Relaxed point defects in Si7C7H9 (C2/m)

Each is one defect in a periodic cell, named by the atoms that it adds and removes. Nearby atoms may have rearranged, and its site needn't be the most stable one. Unless it was free, the lattice is the bulk crystal's, which may come from another functional.

One Si vacancy (C56H72Si55), relaxed in r2SCAN:
183
Lattice="-0.9254 -6.2251 7.5036 -0.9254 -18.6753 7.5036 21.2411 -1.5563 0.3763" pbc="T T T"
C 13.864 -1.313 0.425
Si 18.392 -3.071 1.216
Si 2.516 -1.548 1.55
C 16.516 -3.029 1.55
C 0.658 -4.649 1.915
C 19.223 -4.622 1.936
Si 5.188 -3.107 1.883
Si 7.87 -4.665 2.219
C 3.334 -3.103 2.25
H 13.74 -4.425 2.311
C 6.01 -4.663 2.575
H 9.713 -6.225 2.722
H 16.445 -6.101 2.729
H 9.715 -3.109 2.714
C 8.639 -6.22 2.938
C 8.642 -3.109 2.931
H 0.52 -4.65 3.009
H 19.076 -4.612 3.029
H 19.112 -7.742 3.061
H 3.194 -6.216 3.347
H 3.197 -3.104 3.344
H 5.867 -7.774 3.676
H 5.876 -4.662 3.671
H 8.497 -9.329 4.044
H 11.865 -7.515 4.034
H 8.53 -6.214 4.031
H 14.564 -9.391 4.174
H 14.186 -6.133 4.38
H 17.303 -7.78 4.502
H 17.131 -10.939 4.581
C 11.706 -11.069 4.815
H 19.777 -12.462 4.94
H 1.212 -9.341 4.898
H 19.812 -9.348 4.93
H 1.212 -6.221 4.898
H 19.794 -6.213 4.937
H 11.299 -5.095 4.933
H 10.625 -11 4.971
C 11.726 -7.829 5.074
H 3.873 -10.893 5.232
H 3.874 -7.776 5.231
H 3.872 -4.663 5.234
C 14.354 -9.389 5.254
H 10.649 -7.837 5.274
C 14.28 -12.521 5.388
Si 12.471 -9.49 5.5
C 14.3 -6.272 5.465
H 6.538 -12.454 5.568
H 6.539 -9.332 5.564
C 17.065 -7.798 5.576
H 6.539 -6.211 5.571
C 16.942 -14.032 5.733
Si 12.418 -12.552 5.745
C 16.984 -10.923 5.674
Si 15.233 -7.828 5.924
C 19.631 -15.566 6.044
C 1.068 -12.451 5.995
C 19.639 -12.461 6.034
Si 15.124 -10.934 6.018
C 1.073 -9.341 5.992
C 19.662 -9.349 6.023
C 1.072 -6.223 5.992
C 19.651 -6.22 6.031
Si 15.089 -14.044 6.14
Si 12.598 -6.582 6.204
C 3.736 -14.003 6.329
C 3.738 -10.892 6.327
C 3.737 -7.778 6.325
Si -0.784 -15.561 6.362
Si 17.777 -15.572 6.427
Si 17.783 -12.467 6.4
Si 17.806 -9.35 6.353
Si -0.78 -9.346 6.354
Si -0.782 -6.226 6.351
C 6.4 -15.558 6.665
Si 1.883 -14.004 6.697
Si 20.454 -14.01 6.737
C 6.403 -12.448 6.661
Si 1.885 -10.894 6.694
C 6.404 -9.333 6.657
Si 1.883 -7.78 6.691
C 6.4 -6.218 6.663
H 8.646 -17.111 7.045
Si 4.546 -15.558 7.03
H 8.655 -14.006 7.027
Si 4.549 -12.447 7.028
H 8.657 -10.891 7.007
Si 4.549 -9.334 7.025
H 8.656 -7.766 7.018
Si 4.546 -6.221 7.028
Si 7.189 -17.113 7.382
Si 7.199 -14.003 7.375
Si 7.203 -10.891 7.363
Si 7.199 -7.775 7.367
Si 12.185 -9.292 7.789
Si 12.181 -12.335 8.117
Si 14.843 -20.162 8.221
H 10.748 -9.204 8.194
Si 12.201 -15.387 8.435
Si 14.824 -10.832 8.38
Si 14.814 -17.076 8.545
Si 14.84 -13.934 8.503
H 10.728 -12.347 8.476
Si 17.479 -18.669 8.745
Si -1.078 -12.433 8.722
C 12.971 -10.733 8.728
H 12.453 -19.518 8.786
Si 17.499 -15.534 8.784
H 10.745 -15.399 8.789
Si 17.499 -12.413 8.761
H 12.419 -17.748 8.911
C 13.014 -13.803 8.968
Si 20.157 -20.221 9.088
C 15.618 -18.676 9.117
Si 1.588 -17.112 9.056
Si 20.157 -17.111 9.097
Si 1.587 -13.999 9.059
C 15.654 -12.363 9.138
Si 1.589 -10.883 9.056
Si 20.157 -10.873 9.09
C 13.041 -16.894 9.168
C 15.66 -15.506 9.185
C -0.264 -20.217 9.415
C 18.301 -20.215 9.445
Si 4.26 -18.67 9.39
C -0.268 -17.111 9.418
Si 4.259 -15.557 9.393
C -0.269 -13.995 9.422
Si 4.26 -12.444 9.389
C 18.3 -17.111 9.456
C 18.314 -13.972 9.469
Si 6.942 -20.228 9.725
Si 6.935 -17.113 9.739
Si 6.94 -14.002 9.733
C 2.406 -18.668 9.754
C 2.403 -15.556 9.757
C 2.404 -12.441 9.756
H 15.424 -21.684 10.144
C 5.083 -20.227 10.081
C 5.076 -17.114 10.089
C 5.079 -14 10.084
H 12.947 -13.663 10.057
H 15.483 -18.818 10.201
H 8.784 -18.669 10.239
H 13.075 -16.848 10.26
H 8.78 -15.557 10.266
H 15.557 -15.504 10.284
C 7.709 -18.673 10.443
H -0.405 -20.219 10.509
H 18.155 -20.234 10.538
H -0.407 -17.118 10.512
C 7.702 -15.558 10.457
H -0.406 -13.997 10.516
H 18.162 -17.137 10.551
H 2.268 -18.671 10.849
H 2.266 -15.558 10.851
H 4.947 -20.228 11.176
H 10.948 -17.423 11.243
H 4.933 -17.115 11.183
H 7.611 -21.787 11.528
H 7.596 -18.68 11.536
H 10.799 -20.551 11.641
H 13.484 -18.794 11.797
H 13.294 -21.842 11.941
H 16.123 -20.263 12.138
H 16.084 -23.326 12.155
H 0.28 -21.782 12.405
H 0.281 -18.676 12.405
H 18.833 -21.79 12.452
C 10.694 -20.431 12.727
H 2.946 -20.229 12.738
H 9.622 -20.359 12.941
C 13.295 -21.849 13.044
H 5.614 -21.787 13.077
C 16.014 -23.353 13.256
C 10.702 -23.624 13.477
C 0.144 -21.784 13.5
Si 11.489 -21.892 13.631
Si 14.162 -23.384 13.68
C 2.81 -23.34 13.832
Si 16.87 -24.916 13.882
H 9.774 -23.616 14.059
Si 0.957 -23.341 14.198
